Relaxed structures from a DFT study of interstitial B at the Σ11 (113)[1-10] symmetric tilt grain boundary in L12 Al3Sc

They can include metastable forms and reference structures, such as a clean host or a free molecule. Learned potentials proposed many of the starting structures, and made any amorphous part.

A bicrystal and its third vector (Al132BSc44), relaxed in r2SCAN:
177
Lattice="11.5587 0 -0.0001 -2.8897 9.5839 0 -0.0003 0 27.6753" pbc="T T T"
Al 4.334 4.712 -0.001
Al 10.113 4.716 -0.001
Sc 1.444 4.839 0
Sc 7.223 4.838 -0.001
Al 0.032 9.572 0
Al 2.858 9.571 0
Al 5.81 9.571 -0.001
Al 8.637 9.57 -0.001
Al -0.01 2.578 1.353
Al 2.899 2.579 1.353
Al 5.769 2.579 1.353
Al 8.678 2.578 1.352
Al 1.445 7.409 1.384
Al 7.222 7.408 1.385
Sc -1.445 7.402 1.471
Sc 4.333 7.4 1.472
Sc 4.334 0.418 2.614
Sc 10.113 0.416 2.614
Al 1.443 0.47 2.558
Al 7.224 0.47 2.557
Al 0.009 5.196 2.553
Al 2.88 5.195 2.555
Al 5.787 5.195 2.554
Al 8.659 5.196 2.553
Sc 1.444 3.053 3.836
Al 4.334 3.055 3.81
Sc 7.223 3.053 3.835
Al 10.113 3.055 3.806
Al 0.001 7.848 3.851
Al 2.888 7.848 3.851
Al 5.779 7.848 3.851
Al 8.666 7.848 3.851
Sc -1.445 5.666 5.038
Sc 4.334 5.666 5.046
Al 0 0.876 5.068
Al 2.887 0.877 5.067
Al 5.781 0.878 5.067
Al 8.666 0.877 5.066
Al 1.444 5.668 5.051
Al 7.224 5.669 5.05
Al -0.001 3.499 6.306
Al 2.887 3.496 6.303
Al 5.779 3.497 6.302
Al 8.669 3.501 6.305
Al -1.446 8.272 6.312
Sc 1.445 8.281 6.306
Al 4.334 8.275 6.318
Sc 7.222 8.281 6.307
Sc 1.442 1.305 7.535
Al 4.337 1.314 7.527
Sc 7.225 1.31 7.529
Al 10.109 1.315 7.528
Al -0.003 6.097 7.535
Al 2.888 6.098 7.538
Al 5.781 6.097 7.54
Al 8.669 6.098 7.537
Al 1.445 3.925 8.786
Sc 4.333 3.927 8.794
Al 7.222 3.921 8.791
Sc 10.113 3.933 8.804
Al 0.005 8.709 8.769
Al 2.895 8.716 8.778
Al 5.775 8.721 8.781
Al 8.659 8.714 8.772
Al -0.004 1.743 9.982
Al 2.889 1.737 9.976
Al 5.786 1.734 9.974
Al 8.662 1.741 9.979
Al -1.445 6.545 10.024
Sc 1.462 6.546 10.021
Al 4.332 6.526 10.03
Sc 7.205 6.546 10.025
Sc -1.445 9.176 11.219
Al 0.016 4.409 11.286
Al 2.895 4.371 11.284
Al 5.766 4.379 11.285
Al 8.656 4.416 11.287
Al 1.438 9.12 11.271
Al 7.231 9.135 11.279
Sc 4.334 9.154 11.306
Sc 4.331 2.156 12.348
Al 1.443 2.174 12.448
Al 7.222 2.236 12.421
Sc 10.113 2.208 12.353
Al 2.895 6.944 12.506
Al -0.012 7.018 12.491
Al 5.774 6.954 12.506
Al 8.681 7.029 12.49
Al 0.037 0.026 13.837
Al 2.839 0.004 13.837
Al 5.761 0.172 13.837
Al 8.686 0.191 13.837
Sc 1.443 4.736 13.837
Al 4.332 4.746 13.837
Sc 7.228 4.78 13.837
Al -1.442 4.887 13.837
B 4.338 8.14 13.837
Al 1.443 2.174 15.226
Al 2.895 6.944 15.168
Al -0.012 7.018 15.184
Al 5.774 6.953 15.169
Al 8.681 7.029 15.185
Sc 4.33 2.156 15.326
Al 7.222 2.236 15.253
Sc 10.112 2.208 15.321
Al 0.016 4.409 16.388
Al 2.895 4.371 16.39
Al 5.766 4.379 16.39
Al 8.656 4.416 16.388
Al 1.438 9.119 16.404
Al 7.23 9.135 16.395
Sc 4.334 9.154 16.368
Sc -1.445 9.176 16.456
Al 4.332 6.526 17.644
Sc 7.205 6.546 17.649
Al -0.004 1.743 17.692
Al 2.889 1.738 17.698
Al 5.785 1.734 17.7
Al 8.662 1.741 17.695
Al -1.445 6.545 17.651
Sc 1.462 6.546 17.654
Al 1.445 3.925 18.888
Sc 4.333 3.927 18.88
Al 7.222 3.921 18.883
Sc 10.113 3.933 18.87
Al 0.005 8.709 18.905
Al 2.895 8.716 18.896
Al 5.775 8.721 18.893
Al 8.659 8.714 18.902
Sc 1.442 1.305 20.139
Al 4.337 1.314 20.148
Sc 7.224 1.31 20.146
Al 10.109 1.315 20.146
Al -0.003 6.097 20.14
Al 2.887 6.098 20.136
Al 5.781 6.097 20.135
Al 8.669 6.098 20.137
Al -0.001 3.499 21.368
Al 2.887 3.496 21.371
Al 5.779 3.497 21.372
Al 8.668 3.501 21.369
Al -1.446 8.272 21.363
Sc 1.444 8.281 21.368
Al 4.333 8.275 21.357
Sc 7.222 8.281 21.367
Al 0 0.876 22.607
Al 2.887 0.877 22.607
Al 5.78 0.878 22.608
Al 8.666 0.877 22.608
Sc -1.446 5.666 22.637
Al 1.443 5.668 22.624
Sc 4.333 5.666 22.628
Al 7.224 5.669 22.624
Sc 1.443 3.053 23.838
Sc 7.223 3.053 23.839
Al 0.001 7.848 23.824
Al 2.888 7.848 23.823
Al 5.779 7.848 23.823
Al 8.666 7.848 23.823
Al 4.334 3.055 23.865
Al 10.113 3.055 23.868
Sc 4.333 0.418 25.06
Sc 10.112 0.416 25.061
Al 1.443 0.47 25.117
Al 7.223 0.47 25.118
Al 0.008 5.196 25.122
Al 2.879 5.195 25.12
Al 5.786 5.195 25.12
Al 8.658 5.196 25.121
Sc -1.445 7.402 26.203
Sc 4.333 7.4 26.203
Al -0.01 2.578 26.322
Al 2.898 2.579 26.321
Al 5.768 2.579 26.321
Al 8.677 2.578 26.322
Al 1.445 7.409 26.29
Al 7.222 7.408 26.289

A bicrystal and its third vector (Al66BSc22), relaxed in r2SCAN:
89
Lattice="5.7793 0 0.0004 2.8897 9.5839 -0.0001 0.0018 -0.0008 27.6486" pbc="T T T"
Al 4.335 4.706 0.001
Sc 7.224 4.832 0.001
Al 5.813 9.565 0
Al 8.635 9.565 0.001
Al 2.902 2.575 1.356
Al 5.768 2.574 1.355
Al 7.228 7.4 1.389
Sc 4.338 7.397 1.475
Sc 4.335 0.412 2.615
Al 1.446 0.464 2.561
Al 2.883 5.19 2.557
Al 5.79 5.19 2.557
Sc 1.446 3.047 3.838
Al 4.336 3.049 3.811
Al 2.887 7.842 3.854
Al 5.785 7.842 3.855
Sc 4.337 5.661 5.047
Al 2.89 0.873 5.069
Al 5.782 0.873 5.068
Al 7.226 5.664 5.053
Al 2.892 3.493 6.303
Al 5.781 3.493 6.303
Al 4.337 8.268 6.32
Sc 7.226 8.275 6.309
Sc 1.446 1.301 7.524
Al 4.336 1.307 7.524
Al 2.891 6.097 7.54
Al 5.782 6.097 7.54
Al 1.447 3.918 8.782
Sc 4.336 3.929 8.796
Al 2.892 8.709 8.778
Al 5.781 8.709 8.778
Al 2.881 1.729 9.962
Al 5.791 1.729 9.962
Al 4.336 6.532 10.018
Sc 7.226 6.546 10.035
Al 2.896 4.384 11.277
Al 5.776 4.385 11.277
Al 7.226 9.126 11.263
Sc 4.336 9.151 11.297
Sc 4.336 2.168 12.325
Al 1.446 2.227 12.405
Al 2.903 6.951 12.499
Al 5.77 6.95 12.499
Al 2.889 0.194 13.826
Al 5.78 0.19 13.827
Al 4.336 4.748 13.825
Sc 1.447 4.764 13.825
B 4.337 8.137 13.825
Al 1.446 2.228 15.248
Al 2.903 6.952 15.152
Al 5.769 6.951 15.153
Sc 4.336 2.17 15.326
Al 2.896 4.386 16.374
Al 5.776 4.386 16.374
Al 7.226 9.127 16.388
Sc 4.336 9.152 16.355
Al 4.336 6.534 17.633
Sc 7.226 6.547 17.616
Al 2.881 1.73 17.689
Al 5.791 1.73 17.689
Al 1.446 3.919 18.869
Sc 4.336 3.93 18.855
Al 2.892 8.71 18.873
Al 5.78 8.71 18.873
Sc 1.446 1.302 20.127
Al 4.336 1.309 20.127
Al 2.891 6.098 20.111
Al 5.782 6.098 20.111
Al 2.892 3.495 21.348
Al 5.781 3.494 21.348
Al 4.337 8.269 21.331
Sc 7.226 8.276 21.342
Al 2.891 0.875 22.583
Al 5.783 0.874 22.583
Sc 4.337 5.662 22.605
Al 7.226 5.665 22.598
Sc 1.447 3.049 23.813
Al 4.337 3.05 23.84
Al 2.888 7.843 23.797
Al 5.785 7.844 23.797
Sc 4.337 0.413 25.036
Al 1.447 0.465 25.091
Al 2.884 5.191 25.095
Al 5.79 5.191 25.095
Sc 4.336 7.398 26.177
Al 2.903 2.574 26.296
Al 5.77 2.575 26.295
Al 7.225 7.401 26.264
